Relaxed structures from a DFT study of an adlayer of OH on Ru/Si-terminated CsCl-type RuSi(110)

They can include metastable forms and reference structures, such as a clean host or a free molecule. Learned potentials proposed many of the starting structures, and made any amorphous part.

A slab (H8O8Ru32Si32), relaxed in rev-vdW-DF2 with the first 32 atoms held:
80
Lattice="10.1525 0 0 -3.3842 9.5719 0 0 0 22.5" pbc="T T F"
Ru 0.846 1.196 6
Si 3.384 1.196 6
Ru 5.922 1.196 6
Si 8.46 1.196 6
Si 0 3.59 6
Ru 2.538 3.59 6
Si 5.076 3.59 6
Ru 7.614 3.59 6
Ru -0.846 5.982 6
Si 1.692 5.982 6
Ru 4.23 5.982 6
Si 6.768 5.982 6
Si -1.692 8.375 6
Ru 0.846 8.375 6
Si 3.384 8.375 6
Ru 5.922 8.375 6
Si 0 0 8.072
Ru 2.538 0 8.072
Si 5.076 0 8.072
Ru 7.614 0 8.072
Ru -0.846 2.393 8.072
Si 1.692 2.393 8.072
Ru 4.23 2.393 8.072
Si 6.768 2.393 8.072
Si -1.692 4.786 8.072
Ru 0.846 4.786 8.072
Si 3.384 4.786 8.072
Ru 5.922 4.786 8.072
Ru -2.538 7.179 8.072
Si 0 7.179 8.072
Ru 2.538 7.179 8.072
Si 5.076 7.179 8.072
Ru 0.859 1.215 9.993
Ru 2.551 3.608 9.993
Ru 4.243 6.001 9.993
Ru 5.935 8.394 9.993
Ru 6.001 1.308 10.082
Ru 7.693 3.701 10.082
Ru -0.767 6.094 10.083
Ru 0.925 8.487 10.082
Si 3.344 1.197 10.172
Si 8.475 1.158 10.171
Si 0.014 3.551 10.171
Si 5.035 3.59 10.172
Si 1.707 5.944 10.171
Si 6.728 5.984 10.172
Si 3.398 8.337 10.171
Si -1.733 8.377 10.172
Ru 9.305 2.29 12.091
Ru 4.134 2.358 12.091
Ru 0.846 4.683 12.091
Ru 5.826 4.751 12.091
Ru 2.537 7.076 12.091
Ru 7.517 7.145 12.091
Ru -0.943 9.538 12.091
Ru 4.229 9.469 12.091
Si 6.693 2.285 12.42
Si 8.385 4.679 12.418
Si -0.075 7.072 12.417
Si 1.617 9.465 12.419
Si 1.631 2.307 12.739
Si 3.323 4.7 12.739
Si 5.016 7.093 12.739
Si 6.707 9.486 12.739
O 6.597 2.161 14.127
O 8.29 4.555 14.125
O -0.172 6.945 14.125
O 1.519 9.338 14.127
O 1.666 2.354 14.44
O 3.358 4.747 14.44
O 5.051 7.139 14.44
O 6.743 9.533 14.44
H 5.403 0.477 14.589
H 7.097 2.873 14.588
H -1.362 5.267 14.585
H 0.328 7.657 14.586
H 1.155 1.631 14.866
H 2.846 4.024 14.866
H 4.539 6.417 14.866
H 6.232 8.809 14.866

A slab (H8O8Ru32Si32), relaxed in rev-vdW-DF2 with the first 32 atoms held:
80
Lattice="10.1525 0 0 -3.3842 9.5719 0 0 0 22.5" pbc="T T F"
Ru 0.846 1.196 6
Si 3.384 1.196 6
Ru 5.922 1.196 6
Si 8.46 1.196 6
Si 0 3.59 6
Ru 2.538 3.59 6
Si 5.076 3.59 6
Ru 7.614 3.59 6
Ru -0.846 5.982 6
Si 1.692 5.982 6
Ru 4.23 5.982 6
Si 6.768 5.982 6
Si -1.692 8.375 6
Ru 0.846 8.375 6
Si 3.384 8.375 6
Ru 5.922 8.375 6
Si 0 0 8.072
Ru 2.538 0 8.072
Si 5.076 0 8.072
Ru 7.614 0 8.072
Ru -0.846 2.393 8.072
Si 1.692 2.393 8.072
Ru 4.23 2.393 8.072
Si 6.768 2.393 8.072
Si -1.692 4.786 8.072
Ru 0.846 4.786 8.072
Si 3.384 4.786 8.072
Ru 5.922 4.786 8.072
Ru -2.538 7.179 8.072
Si 0 7.179 8.072
Ru 2.538 7.179 8.072
Si 5.076 7.179 8.072
Ru 0.847 1.202 9.949
Ru 4.231 5.989 9.95
Ru 2.545 3.592 9.977
Ru 5.929 8.378 9.977
Si 8.543 1.127 10.174
Ru 5.947 1.226 10.185
Si 3.314 1.277 10.175
Si 0.039 3.56 10.156
Si 5.043 3.626 10.158
Si 1.774 5.913 10.174
Ru -0.821 6.011 10.185
Si 6.698 6.064 10.175
Si 3.423 8.345 10.156
Si -1.725 8.412 10.158
Ru 7.63 3.623 10.265
Ru 0.862 8.408 10.266
Ru 2.292 0.181 12.08
Ru -0.606 2.24 12.089
Ru 4.128 2.564 12.103
Ru 0.968 4.622 12.093
Ru 5.676 4.967 12.08
Ru 2.777 7.026 12.09
Ru 7.513 7.35 12.102
Ru 4.352 9.407 12.092
Si 4.764 0.227 12.192
Si 7.085 2.168 12.184
Si 8.148 5.013 12.191
Si 0.316 6.954 12.184
Si 3.276 4.78 12.949
Si 6.659 9.566 12.949
Si 1.818 2.424 12.952
Si 5.203 7.21 12.952
O 6.389 2.493 13.717
O -1.488 4.486 13.738
O -0.38 7.279 13.718
O 1.897 9.272 13.739
H 5.605 0.439 14.299
H 6.904 3.138 14.25
H -1.167 5.225 14.299
H 0.136 7.922 14.252
O 0.06 0.044 14.64
O 1.721 2.479 14.647
O 3.445 4.83 14.64
O 5.106 7.265 14.647
H 1.197 1.738 15.023
H 4.581 6.525 15.023
H 2.948 4.117 15.095
H 6.332 8.902 15.095

A slab (H10O10Ru32Si32), relaxed in rev-vdW-DF2 with the first 32 atoms held:
84
Lattice="10.1525 0 0 -3.3842 9.5719 0 0 0 22.5" pbc="T T F"
Ru 0.846 1.196 6
Si 3.384 1.196 6
Ru 5.922 1.196 6
Si 8.46 1.196 6
Si 0 3.59 6
Ru 2.538 3.59 6
Si 5.076 3.59 6
Ru 7.614 3.59 6
Ru -0.846 5.982 6
Si 1.692 5.982 6
Ru 4.23 5.982 6
Si 6.768 5.982 6
Si -1.692 8.375 6
Ru 0.846 8.375 6
Si 3.384 8.375 6
Ru 5.922 8.375 6
Si 0 0 8.072
Ru 2.538 0 8.072
Si 5.076 0 8.072
Ru 7.614 0 8.072
Ru -0.846 2.393 8.072
Si 1.692 2.393 8.072
Ru 4.23 2.393 8.072
Si 6.768 2.393 8.072
Si -1.692 4.786 8.072
Ru 0.846 4.786 8.072
Si 3.384 4.786 8.072
Ru 5.922 4.786 8.072
Ru -2.538 7.179 8.072
Si 0 7.179 8.072
Ru 2.538 7.179 8.072
Si 5.076 7.179 8.072
Ru 0.855 1.177 9.981
Ru 2.54 3.607 9.983
Ru 5.894 8.377 10.008
Si 0.043 3.568 10.133
Ru 7.521 3.559 10.143
Ru -0.881 5.934 10.066
Ru 4.237 6.007 10.05
Ru 0.842 8.336 10.054
Ru 5.935 1.125 10.174
Si 3.345 1.213 10.157
Si 8.521 1.15 10.172
Si 5.017 3.622 10.219
Si 1.71 5.964 10.198
Si 6.733 5.994 10.167
Si -1.708 8.385 10.172
Si 3.408 8.352 10.221
Ru -0.715 2.351 12.048
Ru 2.492 0.023 12.086
Ru 4.064 2.433 12.058
Ru 0.875 4.729 12.069
Ru 7.575 7.218 12.063
Si 6.97 2.25 12.175
Ru 5.899 4.815 12.154
Ru 2.528 7.159 12.177
Ru 4.333 9.508 12.196
Si -1.655 4.85 12.269
Si 1.706 9.537 12.296
Si 5.013 7.097 12.417
Si -0.051 7.205 12.47
Si 3.266 4.667 12.714
Si 0.075 0.056 12.803
Si 1.698 2.388 12.785
O 6.489 3.12 13.591
O 4.861 0.674 13.817
O 5.514 6.312 13.895
O -1.513 4.652 13.974
H 7.236 3.493 14.134
O -0.132 7.096 14.146
O 7.477 0.01 14.289
H 5.731 0.68 14.32
O 2.397 7.336 14.298
O 3.381 4.757 14.435
H -1.08 5.431 14.411
O -0.012 0.127 14.48
O 1.684 2.43 14.476
H 4.835 5.866 14.465
H 0.856 7.225 14.461
H 3.64 8.729 14.515
H 9.158 0.073 14.719
H 2.683 6.469 14.658
H 1.128 1.718 14.874
H 3.007 3.969 14.887

A slab (H10O10Ru32Si32), relaxed in rev-vdW-DF2 with the first 32 atoms held:
84
Lattice="10.1525 0 0 -3.3842 9.5719 0 0 0 22.5" pbc="T T F"
Ru 0.846 1.196 6
Si 3.384 1.196 6
Ru 5.922 1.196 6
Si 8.46 1.196 6
Si 0 3.59 6
Ru 2.538 3.59 6
Si 5.076 3.59 6
Ru 7.614 3.59 6
Ru -0.846 5.982 6
Si 1.692 5.982 6
Ru 4.23 5.982 6
Si 6.768 5.982 6
Si -1.692 8.375 6
Ru 0.846 8.375 6
Si 3.384 8.375 6
Ru 5.922 8.375 6
Si 0 0 8.072
Ru 2.538 0 8.072
Si 5.076 0 8.072
Ru 7.614 0 8.072
Ru -0.846 2.393 8.072
Si 1.692 2.393 8.072
Ru 4.23 2.393 8.072
Si 6.768 2.393 8.072
Si -1.692 4.786 8.072
Ru 0.846 4.786 8.072
Si 3.384 4.786 8.072
Ru 5.922 4.786 8.072
Ru -2.538 7.179 8.072
Si 0 7.179 8.072
Ru 2.538 7.179 8.072
Si 5.076 7.179 8.072
Ru 0.807 1.163 10.021
Ru 2.518 3.593 9.973
Ru 7.596 3.591 10.023
Ru -0.813 6.041 10.034
Ru 4.26 5.987 10.025
Si 3.365 1.262 10.139
Si 1.735 5.943 10.137
Ru 5.916 8.33 10.088
Ru 0.859 8.43 10.117
Ru 6.001 1.179 10.193
Si 8.488 1.172 10.187
Si 0.006 3.595 10.184
Si 5.056 3.677 10.179
Si 6.827 5.987 10.234
Si 3.435 8.343 10.191
Si -1.708 8.413 10.226
Ru 4.176 2.539 12.047
Ru 2.517 0.201 12.079
Ru 9.25 2.469 12.081
Ru 0.949 4.729 12.06
Ru 2.529 7.071 12.055
Si 1.803 9.509 12.132
Ru 5.946 4.875 12.169
Ru -2.432 7.165 12.212
Ru 4.308 9.517 12.174
Si 6.764 2.51 12.254
Si -0.064 7.239 12.256
Si 4.972 7.107 12.36
Si 0.181 0.242 12.531
Si 1.795 2.536 12.729
Si 3.505 4.825 12.822
Si -1.535 4.755 12.982
O 4.336 0.267 13.599
O 6.859 1.509 13.707
O 0.795 7.317 13.813
O 4.908 7.957 13.859
O 9.818 0.824 14.097
O 7.269 4.674 14.079
O -0.219 4.944 14.18
H 0.919 9.027 14.172
H 7.645 1.688 14.268
H 0.622 6.458 14.284
O 7.322 7.256 14.337
H 5.845 7.941 14.27
O 1.641 2.589 14.454
O 3.337 4.798 14.531
H 7.212 5.613 14.474
H 0.387 1.283 14.593
H 0.092 4.104 14.587
H -2.112 7.716 14.804
H 2.29 3.209 14.861
H 3.662 5.593 14.99

A slab (H10O10Ru32Si32), relaxed in rev-vdW-DF2 with the first 32 atoms held:
84
Lattice="10.1525 0 0 -3.3842 9.5719 0 0 0 22.5" pbc="T T F"
Ru 0.846 1.196 6
Si 3.384 1.196 6
Ru 5.922 1.196 6
Si 8.46 1.196 6
Si 0 3.59 6
Ru 2.538 3.59 6
Si 5.076 3.59 6
Ru 7.614 3.59 6
Ru -0.846 5.982 6
Si 1.692 5.982 6
Ru 4.23 5.982 6
Si 6.768 5.982 6
Si -1.692 8.375 6
Ru 0.846 8.375 6
Si 3.384 8.375 6
Ru 5.922 8.375 6
Si 0 0 8.072
Ru 2.538 0 8.072
Si 5.076 0 8.072
Ru 7.614 0 8.072
Ru -0.846 2.393 8.072
Si 1.692 2.393 8.072
Ru 4.23 2.393 8.072
Si 6.768 2.393 8.072
Si -1.692 4.786 8.072
Ru 0.846 4.786 8.072
Si 3.384 4.786 8.072
Ru 5.922 4.786 8.072
Ru -2.538 7.179 8.072
Si 0 7.179 8.072
Ru 2.538 7.179 8.072
Si 5.076 7.179 8.072
Ru 0.866 1.194 9.961
Ru 2.531 3.606 9.963
Ru 4.231 6.015 9.992
Ru 5.904 8.403 10.003
Si 5.008 3.624 10.114
Si 8.523 1.127 10.187
Si 3.311 1.237 10.158
Ru 6.032 1.28 10.19
Si 0.061 3.544 10.164
Ru 7.759 3.669 10.186
Si 1.754 5.955 10.197
Si 6.686 6.016 10.171
Ru -0.774 6.117 10.151
Si -1.746 8.398 10.17
Ru 0.935 8.505 10.15
Si 3.424 8.35 10.285
Ru 4.059 2.521 12.029
Ru 5.806 4.726 12.04
Ru -0.588 2.16 12.087
Ru 0.903 4.685 12.061
Ru 7.458 7.252 12.083
Ru -0.947 9.569 12.119
Si 4.799 0.233 12.218
Si 7.05 2.318 12.186
Si 8.367 4.95 12.179
Ru 2.646 7.029 12.176
Ru 4.244 9.562 12.232
Si 0.037 7.218 12.322
Si 1.763 2.481 12.825
Si 3.335 4.79 12.849
Si 5.095 6.904 12.789
Si 6.738 9.47 13.033
O 5.844 0.147 13.486
O 6.492 3.078 13.627
O -1.411 4.549 13.808
O -0.261 7.006 14.026
H 7.228 3.476 14.156
H -1.019 5.35 14.247
H 2.401 8.459 14.242
O -2.014 9.447 14.178
O 5.448 9.509 14.192
O 2.318 7.432 14.393
O 1.767 2.543 14.528
O 3.463 4.705 14.545
O 5.079 6.946 14.537
H 0.615 7.059 14.5
H -1.719 8.566 14.505
H 5.304 8.667 14.698
H 3.148 7.121 14.819
H 1.665 1.647 14.916
H 2.952 3.942 14.91
H 4.913 6.056 14.919

A slab (H10O10Ru32Si32), relaxed in rev-vdW-DF2 with the first 32 atoms held:
84
Lattice="10.1525 0 0 -3.3842 9.5719 0 0 0 22.5" pbc="T T F"
Ru 0.846 1.196 6
Si 3.384 1.196 6
Ru 5.922 1.196 6
Si 8.46 1.196 6
Si 0 3.59 6
Ru 2.538 3.59 6
Si 5.076 3.59 6
Ru 7.614 3.59 6
Ru -0.846 5.982 6
Si 1.692 5.982 6
Ru 4.23 5.982 6
Si 6.768 5.982 6
Si -1.692 8.375 6
Ru 0.846 8.375 6
Si 3.384 8.375 6
Ru 5.922 8.375 6
Si 0 0 8.072
Ru 2.538 0 8.072
Si 5.076 0 8.072
Ru 7.614 0 8.072
Ru -0.846 2.393 8.072
Si 1.692 2.393 8.072
Ru 4.23 2.393 8.072
Si 6.768 2.393 8.072
Si -1.692 4.786 8.072
Ru 0.846 4.786 8.072
Si 3.384 4.786 8.072
Ru 5.922 4.786 8.072
Ru -2.538 7.179 8.072
Si 0 7.179 8.072
Ru 2.538 7.179 8.072
Si 5.076 7.179 8.072
Ru 0.839 1.174 10.026
Ru 7.558 3.541 10.016
Ru 2.506 3.571 9.999
Ru -0.835 5.987 9.995
Ru 4.229 5.977 9.96
Ru 5.94 8.342 10.039
Ru 5.885 1.157 10.135
Ru 0.83 8.37 10.131
Si 3.333 1.245 10.216
Si 8.504 1.18 10.188
Si -0.006 3.598 10.192
Si 5.016 3.63 10.15
Si 1.735 5.951 10.207
Si 6.801 5.986 10.189
Si 3.416 8.343 10.162
Si -1.706 8.372 10.245
Ru 5.801 4.885 12.025
Ru 4.197 2.525 12.089
Ru 9.221 2.517 12.128
Ru 0.876 4.757 12.109
Ru -2.373 7.021 12.136
Ru 2.692 7.102 12.078
Ru 4.316 9.489 12.072
Ru 2.463 0.065 12.198
Si 4.921 0.087 12.186
Si 6.816 2.405 12.239
Si 0.085 7.248 12.503
Si 5.246 7.25 12.576
Si 10.06 0.206 12.701
Si 1.784 2.525 12.712
Si 3.356 4.831 12.801
Si -1.671 4.781 13.001
O 2.521 9.416 13.587
O 5.972 2.339 13.797
H 5.946 0.669 14.146
O 7.119 4.667 14.105
O 6.062 7.144 14.099
O 0.603 7.383 14.126
O -0.327 4.843 14.166
O 2.493 0.119 14.325
H 6.173 3.18 14.286
O 10.131 0.043 14.38
O 1.649 2.602 14.41
O 3.419 4.847 14.481
H 6.816 5.551 14.453
H 6.254 8.056 14.492
H -0.079 3.999 14.607
H 0.532 6.513 14.578
H -0.318 8.96 14.642
H -2.393 9.563 14.601
H 2.02 1.745 14.771
H 2.897 4.103 14.857

A slab (H12O12Ru32Si32), relaxed in rev-vdW-DF2 with the first 32 atoms held:
88
Lattice="10.1525 0 0 -3.3842 9.5719 0 0 0 22.5" pbc="T T F"
Ru 0.846 1.196 6
Si 3.384 1.196 6
Ru 5.922 1.196 6
Si 8.46 1.196 6
Si 0 3.59 6
Ru 2.538 3.59 6
Si 5.076 3.59 6
Ru 7.614 3.59 6
Ru -0.846 5.982 6
Si 1.692 5.982 6
Ru 4.23 5.982 6
Si 6.768 5.982 6
Si -1.692 8.375 6
Ru 0.846 8.375 6
Si 3.384 8.375 6
Ru 5.922 8.375 6
Si 0 0 8.072
Ru 2.538 0 8.072
Si 5.076 0 8.072
Ru 7.614 0 8.072
Ru -0.846 2.393 8.072
Si 1.692 2.393 8.072
Ru 4.23 2.393 8.072
Si 6.768 2.393 8.072
Si -1.692 4.786 8.072
Ru 0.846 4.786 8.072
Si 3.384 4.786 8.072
Ru 5.922 4.786 8.072
Ru -2.538 7.179 8.072
Si 0 7.179 8.072
Ru 2.538 7.179 8.072
Si 5.076 7.179 8.072
Ru 4.213 5.994 9.996
Ru 5.907 1.219 10.094
Si 8.45 1.189 10.14
Ru 2.539 3.582 10.088
Si 5.079 3.642 10.126
Ru 7.62 3.586 10.07
Ru 5.953 8.398 10.076
Ru 0.886 1.175 10.155
Si -0.015 3.587 10.166
Si 1.739 5.934 10.155
Ru -0.887 6.005 10.155
Si 6.766 6.048 10.163
Si 3.433 8.319 10.163
Si -1.673 8.411 10.247
Ru 0.84 8.372 10.18
Si 3.404 1.244 10.256
Ru 5.875 4.916 12.018
Ru 9.256 2.385 12.116
Ru 4.37 2.558 12.096
Ru 0.831 4.71 12.137
Si 0.249 6.989 12.123
Si 1.808 9.531 12.126
Ru 4.228 9.5 12.093
Si 10.014 0.036 12.233
Si 1.651 2.396 12.218
Si 6.902 2.378 12.198
Ru 2.653 7.067 12.161
Ru -2.53 7.279 12.213
Ru 2.674 0.168 12.264
Si 3.305 4.756 12.425
Si 8.404 4.752 12.412
Si 5.125 7.176 12.632
O -0.793 7.599 13.245
O 6.029 2.448 13.584
O 1.888 1.787 13.745
O 1.054 9.569 13.661
O -3.072 8.932 13.767
O 3.62 3.848 13.863
O 8.258 4.953 14.132
H 1.285 8.689 14.126
H 2.966 3.144 14.153
H 6.653 1.045 14.327
O 5.226 7.154 14.341
O 2.445 7.47 14.313
H 6.349 8.496 14.295
O 7.311 0.276 14.365
H 0.35 1.792 14.36
O -0.608 2.134 14.373
O 0.715 4.819 14.433
H 7.647 4.307 14.54
H -0.281 4.89 14.572
H 8.961 1.399 14.665
H 1.994 6.707 14.722
H 4.296 7.148 14.688
H 3.423 9.048 14.663
H 0.947 3.941 14.792

A slab (H12O12Ru32Si32), relaxed in rev-vdW-DF2 with the first 32 atoms held:
88
Lattice="10.1525 0 0 -3.3842 9.5719 0 0 0 22.5" pbc="T T F"
Ru 0.846 1.196 6
Si 3.384 1.196 6
Ru 5.922 1.196 6
Si 8.46 1.196 6
Si 0 3.59 6
Ru 2.538 3.59 6
Si 5.076 3.59 6
Ru 7.614 3.59 6
Ru -0.846 5.982 6
Si 1.692 5.982 6
Ru 4.23 5.982 6
Si 6.768 5.982 6
Si -1.692 8.375 6
Ru 0.846 8.375 6
Si 3.384 8.375 6
Ru 5.922 8.375 6
Si 0 0 8.072
Ru 2.538 0 8.072
Si 5.076 0 8.072
Ru 7.614 0 8.072
Ru -0.846 2.393 8.072
Si 1.692 2.393 8.072
Ru 4.23 2.393 8.072
Si 6.768 2.393 8.072
Si -1.692 4.786 8.072
Ru 0.846 4.786 8.072
Si 3.384 4.786 8.072
Ru 5.922 4.786 8.072
Ru -2.538 7.179 8.072
Si 0 7.179 8.072
Ru 2.538 7.179 8.072
Si 5.076 7.179 8.072
Ru 0.815 1.218 10.019
Ru 5.948 1.166 10.007
Ru 2.542 3.585 10.042
Ru 7.596 3.594 10.046
Ru -0.851 5.993 10.027
Ru 0.833 8.336 10.043
Ru 5.92 8.357 10.017
Si 3.415 1.21 10.146
Si 5.115 3.63 10.146
Ru 4.173 5.97 10.098
Si 8.485 1.221 10.212
Si -0.008 3.606 10.2
Si 1.688 6.012 10.168
Si 6.792 5.999 10.226
Si -1.708 8.412 10.164
Si 3.401 8.395 10.234
Ru 2.519 0.126 12.045
Ru 4.394 2.36 12.018
Ru 0.935 4.744 12.08
Ru -2.414 7.161 12.123
Ru 4.387 9.525 12.121
Ru -0.881 2.507 12.2
Si 3.315 4.751 12.178
Ru 5.853 4.903 12.169
Ru 2.434 7.287 12.167
Si -0.038 7.236 12.25
Si 6.83 2.441 12.527
Si 0.115 0.177 12.615
Si 1.778 2.446 12.607
Si 5.179 0.16 12.846
Si -1.569 4.926 12.905
Si 5.285 7.326 12.863
O 4.166 4.581 13.694
O 0.847 7.246 13.762
O 3.875 7.068 13.918
O 3.78 0.12 13.999
O 7.232 4.85 14.035
O -0.276 4.958 14.042
O 6.488 7.287 14.146
O 3.016 9.532 14.111
O 0.222 0.128 14.324
O 2.152 2.428 14.275
O 6.645 2.415 14.278
H 4.018 5.389 14.257
H 0.657 8.069 14.287
H 3.438 0.954 14.411
O -0.721 2.463 14.406
H -0.312 4.021 14.442
H 7.035 5.77 14.393
H 3.623 7.919 14.373
H 6.692 8.207 14.536
H 6.529 0.817 14.605
H -0.211 1.006 14.626
H 6.59 3.345 14.604
H 8.495 2.435 14.702
H 1.365 2.456 14.856

A slab (H12O12Ru32Si32), relaxed in rev-vdW-DF2 with the first 32 atoms held:
88
Lattice="10.1525 0 0 -3.3842 9.5719 0 0 0 22.5" pbc="T T F"
Ru 0.846 1.196 6
Si 3.384 1.196 6
Ru 5.922 1.196 6
Si 8.46 1.196 6
Si 0 3.59 6
Ru 2.538 3.59 6
Si 5.076 3.59 6
Ru 7.614 3.59 6
Ru -0.846 5.982 6
Si 1.692 5.982 6
Ru 4.23 5.982 6
Si 6.768 5.982 6
Si -1.692 8.375 6
Ru 0.846 8.375 6
Si 3.384 8.375 6
Ru 5.922 8.375 6
Si 0 0 8.072
Ru 2.538 0 8.072
Si 5.076 0 8.072
Ru 7.614 0 8.072
Ru -0.846 2.393 8.072
Si 1.692 2.393 8.072
Ru 4.23 2.393 8.072
Si 6.768 2.393 8.072
Si -1.692 4.786 8.072
Ru 0.846 4.786 8.072
Si 3.384 4.786 8.072
Ru 5.922 4.786 8.072
Ru -2.538 7.179 8.072
Si 0 7.179 8.072
Ru 2.538 7.179 8.072
Si 5.076 7.179 8.072
Ru 5.907 1.164 9.994
Ru 7.627 3.605 10.008
Ru 4.235 6.02 10.002
Ru 2.551 3.592 10.05
Si 5.095 3.584 10.123
Ru -0.868 5.989 10.144
Si 6.769 6.002 10.147
Ru 0.85 8.332 10.133
Ru 5.927 8.41 10.139
Ru 0.875 1.214 10.17
Si 3.409 1.165 10.187
Si 8.354 1.254 10.155
Si -0.02 3.583 10.183
Si 1.765 5.925 10.152
Si -1.684 8.379 10.19
Si 3.374 8.377 10.229
Ru 5.906 4.837 12.024
Si 9.797 0.232 12.08
Ru 4.34 2.354 12.052
Ru 9.137 2.494 12.146
Ru 0.892 4.681 12.128
Si 0.336 6.963 12.11
Ru 7.444 0.081 12.181
Ru 2.687 7.047 12.178
Ru -2.545 7.215 12.2
Ru -0.842 9.554 12.207
Si 1.683 2.31 12.471
Si 3.405 4.648 12.457
Si -1.712 4.869 12.508
Si 5.157 7.191 12.582
Si 4.992 0.029 12.722
Si 6.717 2.508 12.687
O -0.699 7.67 13.185
O -2.734 9.091 13.18
O 3.78 3.883 13.97
O 1.757 2.262 14.112
O -1.756 5.081 14.211
H 3.039 3.256 14.287
O 2.601 7.039 14.327
O 5.186 7.186 14.283
O 7.708 0.101 14.444
O -0.782 2.271 14.361
O 6.593 2.894 14.351
O 0.847 4.759 14.374
O 1.6 9.393 14.386
H 0.201 2.044 14.485
H 5.668 3.101 14.609
H 1.127 3.814 14.564
H 7.823 4.387 14.619
H -0.132 4.844 14.587
H 2.051 6.274 14.603
H 4.234 6.931 14.554
H 1.843 8.409 14.572
H 4.719 8.763 14.622
H 8.81 1.509 14.651
H 6.76 0.101 14.753

A slab (H12O12Ru32Si32), relaxed in rev-vdW-DF2 with the first 32 atoms held:
88
Lattice="10.1525 0 0 -3.3842 9.5719 0 0 0 22.5" pbc="T T F"
Ru 0.846 1.196 6
Si 3.384 1.196 6
Ru 5.922 1.196 6
Si 8.46 1.196 6
Si 0 3.59 6
Ru 2.538 3.59 6
Si 5.076 3.59 6
Ru 7.614 3.59 6
Ru -0.846 5.982 6
Si 1.692 5.982 6
Ru 4.23 5.982 6
Si 6.768 5.982 6
Si -1.692 8.375 6
Ru 0.846 8.375 6
Si 3.384 8.375 6
Ru 5.922 8.375 6
Si 0 0 8.072
Ru 2.538 0 8.072
Si 5.076 0 8.072
Ru 7.614 0 8.072
Ru -0.846 2.393 8.072
Si 1.692 2.393 8.072
Ru 4.23 2.393 8.072
Si 6.768 2.393 8.072
Si -1.692 4.786 8.072
Ru 0.846 4.786 8.072
Si 3.384 4.786 8.072
Ru 5.922 4.786 8.072
Ru -2.538 7.179 8.072
Si 0 7.179 8.072
Ru 2.538 7.179 8.072
Si 5.076 7.179 8.072
Ru 7.639 3.572 10.015
Ru 5.871 1.147 10.079
Ru 0.801 1.22 10.068
Ru 2.565 3.619 10.052
Si 5.109 3.569 10.138
Si 1.73 5.932 10.149
Ru -0.842 6.015 10.11
Ru 4.246 6.012 10.062
Si -1.706 8.405 10.147
Ru 5.932 8.396 10.103
Si 3.347 1.22 10.159
Si 8.415 1.211 10.204
Si -0.017 3.574 10.214
Si 6.797 5.982 10.154
Ru 0.861 8.355 10.165
Si 3.436 8.353 10.172
Ru 5.989 4.749 12.021
Ru 2.426 0.153 12.142
Ru 4.213 2.424 12.098
Si 0.226 7.012 12.118
Ru -2.551 7.269 12.107
Ru 7.562 0.019 12.171
Ru 9.18 2.416 12.219
Ru 0.825 4.728 12.162
Ru 2.628 7.063 12.178
Si 1.874 9.403 12.172
Si -0.039 0.126 12.343
Si 3.321 4.651 12.369
Si 5.131 7.098 12.357
Si 8.405 4.854 12.588
Si 6.66 2.368 12.694
Si 1.468 2.332 12.756
O -0.821 7.805 13.14
O 4.214 0.621 13.209
O 6.787 8.721 13.688
O 3.736 3.942 13.915
O 5.214 6.515 14.015
H 2.98 3.387 14.322
O 8.345 5.033 14.307
O 1.63 2.495 14.384
O 6.513 2.61 14.375
O 0.837 4.941 14.439
H 5.387 8.965 14.378
O 4.486 9.456 14.432
O 9.199 2.319 14.486
H 6.064 6.734 14.451
O 2.665 6.997 14.456
H 5.621 2.937 14.614
H 1.119 3.971 14.638
H -0.144 5.02 14.647
H 3.564 6.597 14.607
H 0.017 2.173 14.725
H 7.973 4.213 14.708
H 1.989 6.302 14.683
H 8.649 1.556 14.782
H 3.802 8.876 14.823

A slab (H14O14Ru32Si32), relaxed in rev-vdW-DF2 with the first 32 atoms held:
92
Lattice="10.1525 0 0 -3.3842 9.5719 0 0 0 22.5" pbc="T T F"
Ru 0.846 1.196 6
Si 3.384 1.196 6
Ru 5.922 1.196 6
Si 8.46 1.196 6
Si 0 3.59 6
Ru 2.538 3.59 6
Si 5.076 3.59 6
Ru 7.614 3.59 6
Ru -0.846 5.982 6
Si 1.692 5.982 6
Ru 4.23 5.982 6
Si 6.768 5.982 6
Si -1.692 8.375 6
Ru 0.846 8.375 6
Si 3.384 8.375 6
Ru 5.922 8.375 6
Si 0 0 8.072
Ru 2.538 0 8.072
Si 5.076 0 8.072
Ru 7.614 0 8.072
Ru -0.846 2.393 8.072
Si 1.692 2.393 8.072
Ru 4.23 2.393 8.072
Si 6.768 2.393 8.072
Si -1.692 4.786 8.072
Ru 0.846 4.786 8.072
Si 3.384 4.786 8.072
Ru 5.922 4.786 8.072
Ru -2.538 7.179 8.072
Si 0 7.179 8.072
Ru 2.538 7.179 8.072
Si 5.076 7.179 8.072
Ru 0.84 1.188 10.029
Ru 7.576 3.543 10.029
Ru 2.518 3.578 10.024
Ru -0.876 5.972 10.036
Ru 4.232 5.99 10.014
Ru 0.842 8.418 10.028
Ru 5.967 8.39 9.997
Si 3.375 1.235 10.098
Ru 5.939 1.183 10.107
Si 8.488 1.171 10.222
Si -0.028 3.563 10.176
Si 5.055 3.674 10.247
Si 1.667 5.955 10.162
Si 6.767 6.03 10.165
Si 3.448 8.33 10.189
Si -1.646 8.382 10.245
Ru 2.429 7.122 12.009
Ru 4.235 2.334 12.134
Ru 0.818 4.74 12.059
Ru 5.981 4.919 12.148
Ru 4.398 9.391 12.101
Si 1.841 9.472 12.127
Ru 2.57 0.258 12.163
Ru 9.223 2.449 12.165
Ru -2.46 7.264 12.19
Si 1.641 2.545 12.549
Si 6.767 2.466 12.469
Si 0.078 0.18 12.683
Si -1.555 5.127 12.81
Si 5.06 7.123 13.079
O 2.563 5.234 13.268
Si 4.072 4.345 13.369
Si -0.652 7.9 13.597
O 2.626 9.412 13.723
O 0.975 7.398 13.803
O 3.685 1.066 13.868
O 7.328 4.768 13.976
O -0.269 5.079 13.981
H 2.203 5.533 14.135
O 6.503 7.212 14.104
H 6.081 0.748 14.171
O 6.639 2.22 14.219
O -0.854 2.578 14.34
O 1.752 2.707 14.257
H 1.432 8.11 14.318
O 0.065 0.151 14.416
H 3.019 1.592 14.385
H -0.407 4.151 14.386
H 7.091 5.619 14.436
O 4.029 7.087 14.477
H 8.357 2.559 14.636
H 3.564 7.948 14.563
H 6.545 8.086 14.586
H 9.771 1.015 14.687
H 0.861 2.628 14.676
H 6.04 2.868 14.652
O 4.351 4.206 15.005
O -1.018 8.21 15.176
H -1.761 8.849 15.252
H 4.381 5.062 15.478
